Relaxed surfaces of La2BiO2 (Cmcm)

Miller indices refer to the conventional cell with roughly a = 14.3 Å, b = 5.8 Å, c = 11.5 Å. A slab's termination, or an adsorbate's site, needn't be the most stable one. Unless it was free, the lattice is the bulk crystal's, which may come from another functional.

A (312) slab (16 Bi, 32 La and 32 O atoms), relaxed in r2SCAN:
80
Lattice="11.2401 0 0 -2.2868 13.6569 0 0 0 26.5359" pbc="T T F"
O 5.589 1.298 7.84
O 0.92 11.558 7.786
O -1.34 8.105 7.891
O 7.782 4.714 7.952
Bi 0.24 2.796 8.492
Bi 2.028 5.551 8.518
La 0.534 9.357 8.454
La 2.881 12.75 8.459
La 7.459 2.485 8.598
La -0.851 12.833 8.615
La 3.733 2.488 8.69
La 5.893 5.839 8.748
La 9.644 5.889 8.673
La 8.088 9.322 8.685
Bi 6.454 12.969 8.913
Bi 3.945 9.382 9.042
O -1.321 10.602 9.262
O 3.352 0.251 9.357
O 7.715 7.157 9.412
O 5.625 3.672 9.459
O -1.17 12.994 10.891
O 3.428 2.647 10.997
O 5.625 6.061 11.026
O 7.815 9.541 10.951
Bi 6.788 0.297 11.413
Bi 2.081 10.35 11.48
La 10.442 0.648 11.643
La 1.462 3.942 11.683
La -1.581 10.821 11.702
La 5.904 10.777 11.695
La 2.999 0.494 11.766
La 5.287 3.834 11.85
Bi 8.945 4.175 11.835
La 3.698 7.253 11.781
La 7.475 7.324 11.806
Bi 0.025 7.65 11.772
O 7.815 12.05 12.449
O 1.137 1.73 12.493
O 5.609 8.531 12.542
O 3.394 5.051 12.57
O 10.036 0.882 13.966
O 1.052 4.203 14.043
O 5.534 11.059 13.994
O 3.328 7.541 14.087
Bi 4.485 1.758 14.701
La 8.143 2.1 14.686
La 3.669 12.266 14.73
La -0.809 5.44 14.77
La 1.484 8.769 14.833
La 5.24 8.813 14.841
Bi -0.122 11.94 14.763
La 7.445 12.337 14.755
La 0.727 1.991 14.853
La 2.988 5.285 14.893
Bi 6.642 5.636 15.122
Bi 9.062 9.24 15.056
O 10.002 3.286 15.539
O 5.519 13.53 15.51
O 1.073 6.596 15.645
O 3.328 10.049 15.585
O 7.805 2.261 17.077
O 3.428 12.433 17.124
O 10.078 5.682 17.178
O 1.224 8.988 17.273
Bi 7.198 10.208 17.494
Bi 4.69 6.621 17.623
La 7.537 0.094 17.788
La 9.697 3.446 17.846
La 3.786 0.044 17.862
La 5.971 3.448 17.938
La 0.755 6.757 17.921
La 3.055 10.268 17.851
Bi 0.162 0.383 18.018
Bi 1.95 3.137 18.044
La 8.262 6.84 18.077
La -0.631 10.233 18.082
O 5.648 1.219 18.584
O 1.243 11.485 18.645
O 7.841 4.635 18.696
O -1.017 8.032 18.75

A (311) slab (12 Bi, 24 La and 24 O atoms), relaxed in r2SCAN with the first 22 atoms held:
60
Lattice="11.2401 0 0 4.4767 12.0829 0 0 0 26.0821" pbc="T T F"
O 5.613 1.436 11.26
O 7.774 7.458 11.321
La 5.917 8.843 11.7
La 9.703 8.828 11.747
Bi 13.43 8.836 11.724
O 7.846 10.213 12.126
O 5.53 4.153 12.187
La 3.64 5.528 12.623
La 7.409 5.52 12.648
Bi 10.892 5.461 12.833
O 3.369 0.879 13.004
O 5.53 6.901 13.064
La 1.44 2.243 13.451
La 5.227 2.228 13.497
Bi 8.953 2.235 13.474
O 3.298 3.591 13.944
O 5.613 9.652 13.884
Bi 11.491 11.093 14.115
La 7.503 11.026 14.325
La 14.975 11.034 14.3
O 1.137 0.318 14.761
O 3.298 6.34 14.822
O 12.288 8.381 7.936
La 10.559 9.874 8.274
La 14.137 9.613 8.537
Bi 6.296 10.277 8.48
O 9.95 5.289 8.745
O 12.435 11.054 8.671
Bi 4.123 6.314 9.205
La 11.857 6.506 9.213
La 8.094 6.654 9.183
O 9.974 8.005 9.533
O 7.886 2.112 9.59
Bi 2.412 3.571 9.791
La 5.921 3.352 10.033
La 9.697 3.375 10.008
O 10.102 10.781 10.309
O 7.774 4.767 10.428
Bi 0.192 0.077 10.581
La 7.595 0.114 10.715
La 3.693 0.067 10.833
La 5.245 7.72 15.224
La 12.574 7.664 15.298
Bi 8.787 7.794 15.419
O 12.317 3.013 15.682
O 14.566 9.08 15.715
La 2.952 4.421 16.08
La 10.443 4.433 16.169
Bi 6.41 4.19 16.373
O 12.26 5.704 16.507
O 14.659 11.86 16.539
La 0.815 1.113 16.921
La 8.301 1.306 16.906
Bi 4.723 1.502 16.948
O 12.189 8.837 17.289
O 10.196 2.486 17.414
La 10.493 10.301 17.39
Bi 7.109 9.69 17.543
La 14.064 9.989 17.756
O 12.328 11.47 18.1

A (112) slab (12 Bi, 24 La and 24 O atoms), relaxed in r2SCAN with the first 24 atoms held:
60
Lattice="7.6973 0 0 -3.3393 15.7379 0 0 0 27.4146" pbc="T T F"
Bi 3.414 12.048 11.482
Bi 0 0 11.745
Bi 2.179 7.869 11.745
Bi 0.944 3.69 12.007
O -1.646 8.949 12.691
O -0.566 12.891 12.694
O 3.826 1.019 12.756
O 4.924 4.957 12.764
La 0.015 10.618 13.016
La 5.487 2.672 13.099
La -1.084 6.641 13.062
La 1.095 14.51 13.062
La 4.389 9.407 14.315
La 2.164 1.46 14.398
La 3.263 5.437 14.353
La -2.255 13.306 14.353
O 3.826 3.13 14.724
O 4.953 7.121 14.651
O -1.646 11.059 14.659
O -0.595 14.925 14.721
Bi 1.235 8.389 15.407
Bi 0 4.209 15.67
Bi 2.179 12.078 15.67
Bi 6.462 0.03 15.932
Bi 4.137 11.702 8.51
Bi 2.941 7.535 8.71
O 4.956 0.821 8.818
O -0.591 8.602 8.828
O 0.51 12.661 8.769
O 6.128 4.567 8.887
La 0.949 10.346 8.984
La -0.137 6.419 9.131
La 2.051 14.253 9.081
La 6.514 2.408 9.31
La 5.455 9.113 10.373
La -1.131 13.017 10.382
La 3.254 1.201 10.5
La 4.388 5.165 10.47
O -0.499 10.776 10.724
O 0.491 14.742 10.739
O 4.865 2.842 10.789
O 6.041 6.768 10.798
O 3.804 5.256 16.63
O 4.95 9.248 16.592
O 2.778 1.262 16.685
O -1.657 13.15 16.68
La 4.459 2.987 16.993
La 5.548 6.898 16.973
La -1.107 10.856 16.959
La -0.025 14.791 16.978
La 4.468 13.583 18.234
La 1.218 1.782 18.304
La 3.475 9.573 18.302
La 2.396 5.634 18.41
Bi 0.428 8.411 18.47
O 2.816 3.341 18.605
O 3.932 7.39 18.567
O 4.896 11.401 18.608
O -1.7 15.208 18.658
Bi -0.796 4.35 18.76

A (310) slab (12 Bi, 24 La and 24 O atoms), relaxed in r2SCAN:
60
Lattice="11.2401 0 0 0 11.5105 0 0 0 26.6134" pbc="T T F"
La 8.299 2.878 7.95
O 10.111 1.482 8.043
O 10.111 4.273 8.043
Bi 4.073 2.878 8.081
La 0.647 2.878 8.357
Bi 2.147 5.854 9.645
O 7.821 7.03 9.603
O 7.821 10.236 9.603
Bi 2.147 11.412 9.645
La 5.904 0.079 9.686
O 7.812 1.481 9.689
O 7.812 4.275 9.689
La 5.904 5.677 9.686
La 9.684 5.79 9.743
La 9.684 11.476 9.743
Bi 0.278 8.633 11.059
La 7.511 8.633 11.254
O 5.573 7.197 11.38
La 3.674 8.633 11.447
O 5.573 10.069 11.38
O 5.593 1.435 11.545
La 3.671 2.878 11.498
O 5.593 4.32 11.545
La 7.456 2.878 11.613
Bi 10.925 2.878 11.782
La 1.445 0.027 13.254
Bi 8.953 0 13.307
O 3.313 1.432 13.331
O 3.313 4.324 13.331
La 1.445 5.728 13.254
Bi 8.953 5.755 13.307
O 3.353 7.187 13.282
O 3.353 10.079 13.282
La 5.222 5.782 13.359
La 5.222 11.483 13.359
Bi 6.982 8.633 14.832
La 10.451 8.633 15
O 1.073 7.19 15.068
La 2.996 8.633 15.115
O 1.073 10.075 15.068
O 1.094 1.442 15.233
La 2.993 2.878 15.166
O 1.094 4.314 15.233
La 10.396 2.878 15.36
Bi 6.389 2.878 15.555
La 8.223 0.035 16.87
La 8.223 5.72 16.87
La 0.762 5.834 16.927
O 10.095 7.236 16.924
O 10.095 10.03 16.924
La 0.762 11.432 16.927
Bi 4.52 0.099 16.969
O 10.086 1.275 17.011
O 10.086 4.48 17.011
Bi 4.52 5.657 16.969
La 6.019 8.633 18.256
Bi 2.593 8.633 18.533
O 7.795 7.237 18.571
O 7.795 10.028 18.571
La 9.608 8.633 18.664
